Relaxed structures from a DFT study of Se on W's site in W (Im-3m)

They can include metastable forms and reference structures, such as a clean host or a free molecule. Learned potentials proposed many of the starting structures, and made any amorphous part.

A periodic cell (SeW215), relaxed in r2SCAN:
216
Lattice="-9.507 9.507 9.507 9.507 -9.507 9.507 9.507 9.507 -9.507" pbc="T T T"
W 7.913 7.913 -7.913
W 6.344 6.344 -6.344
W 9.507 6.341 -6.341
W 6.341 9.507 -6.341
W 4.753 4.753 -4.753
W 7.924 4.756 -4.756
W 11.09 4.756 -4.756
W 4.756 7.924 -4.756
W 4.756 11.09 -4.756
W 7.92 7.92 -4.746
W 3.163 3.163 -3.163
W 6.335 3.17 -3.17
W 9.507 3.169 -3.169
W 12.679 3.17 -3.17
W 3.17 6.335 -3.17
W 6.337 6.337 -3.172
W 9.507 6.337 -3.168
W 3.169 9.507 -3.169
W 6.337 9.507 -3.168
W 3.17 12.679 -3.17
W 1.594 1.594 -1.594
W 4.761 1.587 -1.587
W 7.922 1.584 -1.584
W 11.092 1.584 -1.584
W 14.253 1.587 -1.587
W 1.587 4.761 -1.587
W 4.751 4.751 -1.583
W 7.921 4.753 -1.586
W 11.093 4.753 -1.586
W 1.584 7.922 -1.584
W 4.753 7.921 -1.586
W 7.922 7.922 -1.585
W 1.584 11.092 -1.584
W 4.753 11.093 -1.586
W 1.587 14.253 -1.587
Se 0 0 0
W 3.198 0 0
W 6.334 0 0
W 9.507 0 0
W 12.68 0 0
W 15.816 0 0
W 0 3.198 0
W 3.166 3.166 0
W 6.339 3.17 0
W 9.507 3.169 0
W 12.675 3.17 0
W 0 6.334 0
W 3.17 6.339 0
W 6.337 6.337 0
W 9.507 6.338 0
W 0 9.507 0
W 3.169 9.507 0
W 6.338 9.507 0
W 0 12.68 0
W 3.17 12.675 0
W 0 15.816 0
W 1.594 -1.594 1.594
W 4.761 -1.587 1.587
W 7.922 -1.584 1.584
W 11.092 -1.584 1.584
W 14.253 -1.587 1.587
W -1.594 1.594 1.594
W 1.594 1.594 1.594
W 4.761 1.587 1.587
W 7.922 1.584 1.584
W 11.092 1.584 1.584
W 14.253 1.587 1.587
W -1.587 4.761 1.587
W 1.587 4.761 1.587
W 4.751 4.751 1.583
W 7.921 4.753 1.586
W 11.093 4.753 1.586
W -1.584 7.922 1.584
W 1.584 7.922 1.584
W 4.753 7.921 1.586
W 7.922 7.922 1.585
W -1.584 11.092 1.584
W 1.584 11.092 1.584
W 4.753 11.093 1.586
W -1.587 14.253 1.587
W 1.587 14.253 1.587
W 3.163 -3.163 3.163
W 6.335 -3.17 3.17
W 9.507 -3.169 3.169
W 12.679 -3.17 3.17
W 0 0 3.198
W 3.166 0 3.166
W 6.339 0 3.17
W 9.507 0 3.169
W 12.675 0 3.17
W -3.163 3.163 3.163
W 0 3.166 3.166
W 3.163 3.163 3.163
W 6.335 3.17 3.17
W 9.507 3.169 3.169
W 12.679 3.17 3.17
W -3.17 6.335 3.17
W 0 6.339 3.17
W 3.17 6.335 3.17
W 6.337 6.337 3.172
W 9.507 6.337 3.168
W -3.169 9.507 3.169
W 0 9.507 3.169
W 3.169 9.507 3.169
W 6.337 9.507 3.168
W -3.17 12.679 3.17
W 0 12.675 3.17
W 3.17 12.679 3.17
W 7.92 7.92 4.746
W 4.753 -4.753 4.753
W 7.924 -4.756 4.756
W 11.09 -4.756 4.756
W 1.587 -1.587 4.761
W 4.751 -1.583 4.751
W 7.921 -1.586 4.753
W 11.093 -1.586 4.753
W -1.587 1.587 4.761
W 1.587 1.587 4.761
W 4.751 1.583 4.751
W 7.921 1.586 4.753
W 11.093 1.586 4.753
W -4.753 4.753 4.753
W -1.583 4.751 4.751
W 1.583 4.751 4.751
W 4.753 4.753 4.753
W 7.924 4.756 4.756
W 11.09 4.756 4.756
W -4.756 7.924 4.756
W -1.586 7.921 4.753
W 1.586 7.921 4.753
W 4.756 7.924 4.756
W -4.756 11.09 4.756
W -1.586 11.093 4.753
W 1.586 11.093 4.753
W 4.756 11.09 4.756
W 6.344 -6.344 6.344
W 9.507 -6.341 6.341
W 3.17 -3.17 6.335
W 6.337 -3.172 6.337
W 9.507 -3.168 6.337
W 0 0 6.334
W 3.17 0 6.339
W 6.337 0 6.337
W 9.507 0 6.338
W -3.17 3.17 6.335
W 0 3.17 6.339
W 3.17 3.17 6.335
W 6.337 3.172 6.337
W 9.507 3.168 6.337
W -6.344 6.344 6.344
W -3.172 6.337 6.337
W 0 6.337 6.337
W 3.172 6.337 6.337
W 6.344 6.344 6.344
W 9.507 6.341 6.341
W -6.341 9.507 6.341
W -3.168 9.507 6.337
W 0 9.507 6.338
W 3.168 9.507 6.337
W 6.341 9.507 6.341
W 7.913 -7.913 7.913
W 4.756 -4.756 7.924
W 7.92 -4.746 7.92
W 1.584 -1.584 7.922
W 4.753 -1.586 7.921
W 7.922 -1.585 7.922
W -1.584 1.584 7.922
W 1.584 1.584 7.922
W 4.753 1.586 7.921
W 7.922 1.585 7.922
W 7.92 4.746 7.92
W -4.756 4.756 7.924
W -1.586 4.753 7.921
W 1.586 4.753 7.921
W 4.756 4.756 7.924
W -7.913 7.913 7.913
W -4.746 7.92 7.92
W -1.585 7.922 7.922
W 1.585 7.922 7.922
W 4.746 7.92 7.92
W 7.913 7.913 7.913
W 6.341 -6.341 9.507
W 3.169 -3.169 9.507
W 6.337 -3.168 9.507
W 0 0 9.507
W 3.169 0 9.507
W 6.338 0 9.507
W -3.169 3.169 9.507
W 0 3.169 9.507
W 3.169 3.169 9.507
W 6.337 3.168 9.507
W -6.341 6.341 9.507
W -3.168 6.337 9.507
W 0 6.338 9.507
W 3.168 6.337 9.507
W 6.341 6.341 9.507
W 4.756 -4.756 11.09
W 1.584 -1.584 11.092
W 4.753 -1.586 11.093
W -1.584 1.584 11.092
W 1.584 1.584 11.092
W 4.753 1.586 11.093
W -4.756 4.756 11.09
W -1.586 4.753 11.093
W 1.586 4.753 11.093
W 4.756 4.756 11.09
W 3.17 -3.17 12.679
W 0 0 12.68
W 3.17 0 12.675
W -3.17 3.17 12.679
W 0 3.17 12.675
W 3.17 3.17 12.679
W 1.587 -1.587 14.253
W -1.587 1.587 14.253
W 1.587 1.587 14.253
W 0 0 15.816
